Relaxed structures: P63mc GaN(10-10) on Fm-3m ScN(100)

3 cells of GaN(10-10) on 5 of ScN(100), with [1-210] along [011]; the film is strained by +2.4% and +0.1% in the plane and −0.6% along its normal. The learned potential PET-MAD placed the film on the substrate, for up to three pairs of terminations. DFT then relaxed up to 6 Å on each side of the interface, with the rest of the substrate held and the rest of the film rigid, and the same atoms of each slab alone.

The interface (42 Ga, 92 N and 50 Sc atoms), relaxed in r2SCAN+rVV10:
184
Lattice="3.1844 0 0 0 15.9219 0 0 0 53.76" pbc="T T F"
N 0 -0.002 7.06
Sc 1.592 1.591 7.088
N 0 3.183 7.06
Sc 1.592 4.775 7.088
N 0 6.367 7.06
Sc 1.592 7.96 7.088
N 0 9.552 7.06
Sc 1.592 11.144 7.088
N 0 12.736 7.06
Sc 1.592 14.328 7.088
N 1.591 1.591 9.245
N 1.591 4.775 9.245
N 1.591 7.96 9.245
N 1.591 11.144 9.245
N 1.591 14.328 9.245
Sc 0.003 0 9.261
Sc 0.003 3.185 9.261
Sc 0.003 6.369 9.261
Sc 0.003 9.553 9.261
Sc 0.003 12.738 9.261
N 0 0 11.48
Sc 1.592 1.592 11.48
N 0 3.184 11.48
Sc 1.592 4.777 11.48
N 0 6.369 11.48
Sc 1.592 7.961 11.48
N 0 9.553 11.48
Sc 1.592 11.145 11.48
N 0 12.738 11.48
Sc 1.592 14.33 11.48
Sc 0 0 13.732
N 1.592 1.592 13.732
Sc 0 3.184 13.732
N 1.592 4.777 13.732
Sc 0 6.369 13.732
N 1.592 7.961 13.732
Sc 0 9.553 13.732
N 1.592 11.145 13.732
Sc 0 12.738 13.732
N 1.592 14.33 13.732
N 0 0 15.983
Sc 1.592 1.592 15.983
N 0 3.184 15.983
Sc 1.592 4.777 15.983
N 0 6.369 15.983
Sc 1.592 7.961 15.983
N 0 9.553 15.983
Sc 1.592 11.145 15.983
N 0 12.738 15.983
Sc 1.592 14.33 15.983
Sc 0 0 18.235
N 1.592 1.592 18.235
Sc 0 3.184 18.235
N 1.592 4.777 18.235
Sc 0 6.369 18.235
N 1.592 7.961 18.235
Sc 0 9.553 18.235
N 1.592 11.145 18.235
Sc 0 12.738 18.235
N 1.592 14.33 18.235
N 0 0 20.487
Sc 1.592 1.592 20.487
N 0 3.184 20.487
Sc 1.592 4.777 20.487
N 0 6.369 20.487
Sc 1.592 7.961 20.487
N 0 9.553 20.487
Sc 1.592 11.145 20.487
N 0 12.738 20.487
Sc 1.592 14.33 20.487
N 1.592 1.582 22.707
Sc 3.182 3.19 22.714
N 1.587 4.791 22.712
Sc 3.181 6.39 22.739
Sc 0.006 9.534 22.74
N 1.599 11.142 22.707
Sc 0.012 12.738 22.722
N 1.602 14.332 22.731
Sc 0.002 15.914 22.711
N 1.597 7.96 22.76
Sc 1.586 1.547 24.927
N 3.179 3.17 24.901
Sc 1.573 4.821 24.937
Sc 1.61 11.12 24.923
N 0.026 12.774 24.944
N 3.167 6.394 25.037
N 0.006 9.533 25.004
Sc 1.624 14.353 24.971
N 3.182 15.901 24.985
Sc 1.621 7.963 25.082
Sc 0.019 3.162 26.982
N 1.584 11.213 27.001
N 1.575 1.627 27.108
N 1.53 4.694 27.053
Sc 0.074 12.7 27.072
Sc 3.168 9.746 27.296
N 1.701 14.24 27.347
Sc 3.094 0.101 27.368
Sc 3.07 6.195 27.394
N 1.785 7.985 27.512
Ga 2.189 14.039 29.396
N 2.505 0.008 29.526
Ga 2.232 8.434 29.501
N 2.52 10.336 29.472
N 2.529 5.331 29.58
Ga 2.355 3.489 29.786
Ga 0.9 11.109 30.246
N 0.663 13.157 30.203
Ga 0.899 0.637 30.374
N 0.783 2.636 30.4
N 0.688 7.83 30.435
Ga 0.908 5.93 30.479
Ga 0.769 13.839 32.115
Ga 0.783 8.607 32.214
N 0.842 10.568 32.181
N 0.842 15.839 32.199
Ga 0.815 3.27 32.308
N 0.855 5.221 32.294
Ga 2.43 0.548 33.106
N 2.41 2.548 33.119
Ga 2.439 5.941 33.148
N 2.384 7.903 33.115
Ga 2.426 11.218 33.085
N 2.374 13.205 33.066
Ga 2.419 3.253 34.938
N 2.418 5.234 34.942
Ga 2.419 8.56 34.938
N 2.418 10.541 34.942
Ga 2.419 13.867 34.938
N 2.418 15.848 34.942
N 0.827 2.58 35.848
N 0.827 7.887 35.848
N 0.827 13.194 35.848
Ga 0.826 0.599 35.851
Ga 0.826 5.907 35.851
Ga 0.826 11.214 35.851
Ga 0.827 3.253 37.679
N 0.826 5.234 37.683
Ga 0.827 8.56 37.679
N 0.826 10.541 37.683
Ga 0.827 13.867 37.679
N 0.826 15.848 37.683
Ga 2.418 0.599 38.592
N 2.419 2.58 38.589
Ga 2.418 5.907 38.592
N 2.419 7.887 38.589
Ga 2.418 11.214 38.592
N 2.419 13.194 38.589
Ga 2.419 3.253 40.419
N 2.418 5.234 40.423
Ga 2.419 8.56 40.419
N 2.418 10.541 40.423
Ga 2.419 13.867 40.419
N 2.418 15.848 40.423
Ga 0.826 0.599 41.332
N 0.827 2.58 41.329
Ga 0.826 5.907 41.332
N 0.827 7.887 41.329
Ga 0.826 11.214 41.332
N 0.827 13.194 41.329
Ga 0.828 3.237 43.17
N 0.826 5.223 43.167
Ga 0.828 8.544 43.17
N 0.826 10.53 43.167
Ga 0.828 13.852 43.17
N 0.826 15.838 43.167
Ga 2.419 0.618 44.017
Ga 2.419 5.925 44.017
Ga 2.419 11.233 44.017
N 2.42 2.58 44.063
N 2.42 7.888 44.063
N 2.42 13.195 44.063
N 2.421 5.203 45.922
N 2.421 10.51 45.922
N 2.421 15.818 45.922
Ga 2.422 3.227 45.982
Ga 2.422 8.534 45.982
Ga 2.422 13.841 45.982
Ga 0.828 0.762 46.51
Ga 0.828 6.069 46.51
Ga 0.828 11.376 46.51
N 0.828 2.559 46.756
N 0.828 7.867 46.756
N 0.828 13.174 46.756

The strained slab of P63mc GaN(10-10) alone (42 Ga and 42 N atoms), relaxed in r2SCAN+rVV10:
84
Lattice="3.1844 0 0 0 15.9219 0 0 0 30.72" pbc="T T F"
N 2.453 5.216 6.747
N 2.453 10.523 6.747
N 2.453 15.83 6.747
Ga 2.453 3.417 6.977
Ga 2.453 8.724 6.978
Ga 2.453 14.031 6.977
Ga 0.86 0.575 7.507
Ga 0.86 5.882 7.507
Ga 0.86 11.19 7.507
N 0.86 2.552 7.573
N 0.86 7.859 7.573
N 0.86 13.167 7.573
N 0.86 5.237 9.436
N 0.86 10.544 9.436
N 0.86 15.851 9.436
Ga 0.86 3.274 9.471
Ga 0.86 8.581 9.471
Ga 0.86 13.889 9.471
Ga 2.452 0.585 10.322
N 2.453 2.574 10.329
Ga 2.452 5.892 10.322
N 2.453 7.881 10.329
Ga 2.452 11.2 10.322
N 2.453 13.188 10.329
Ga 2.453 3.256 12.163
N 2.451 5.237 12.167
Ga 2.453 8.563 12.163
N 2.451 10.544 12.167
Ga 2.453 13.87 12.163
N 2.451 15.851 12.167
Ga 0.859 0.602 13.076
N 0.861 2.583 13.073
Ga 0.859 5.91 13.076
N 0.861 7.89 13.073
Ga 0.859 11.217 13.076
N 0.861 13.197 13.073
Ga 0.86 3.256 14.904
N 0.859 5.237 14.907
Ga 0.86 8.563 14.904
N 0.859 10.544 14.907
Ga 0.86 13.87 14.904
N 0.859 15.851 14.907
Ga 2.452 0.602 15.816
N 2.453 2.583 15.813
Ga 2.452 5.91 15.816
N 2.453 7.89 15.813
Ga 2.452 11.217 15.816
N 2.453 13.197 15.813
Ga 2.453 3.256 17.644
N 2.451 5.237 17.648
Ga 2.453 8.563 17.644
N 2.451 10.544 17.648
Ga 2.453 13.87 17.644
N 2.451 15.851 17.648
Ga 0.859 0.602 18.557
N 0.861 2.583 18.554
Ga 0.859 5.91 18.557
N 0.861 7.89 18.554
Ga 0.859 11.217 18.557
N 0.861 13.197 18.554
Ga 0.862 3.24 20.395
N 0.86 5.226 20.391
Ga 0.862 8.547 20.395
N 0.86 10.533 20.391
Ga 0.862 13.855 20.395
N 0.86 15.841 20.391
Ga 2.452 0.621 21.242
Ga 2.452 5.929 21.242
Ga 2.452 11.236 21.242
N 2.454 2.583 21.287
N 2.454 7.891 21.287
N 2.454 13.198 21.287
N 2.454 5.206 23.146
N 2.454 10.513 23.146
N 2.454 15.821 23.146
Ga 2.455 3.23 23.207
Ga 2.455 8.537 23.207
Ga 2.455 13.844 23.207
Ga 0.862 0.765 23.735
Ga 0.862 6.072 23.735
Ga 0.862 11.379 23.735
N 0.862 2.562 23.98
N 0.862 7.87 23.98
N 0.862 13.177 23.98
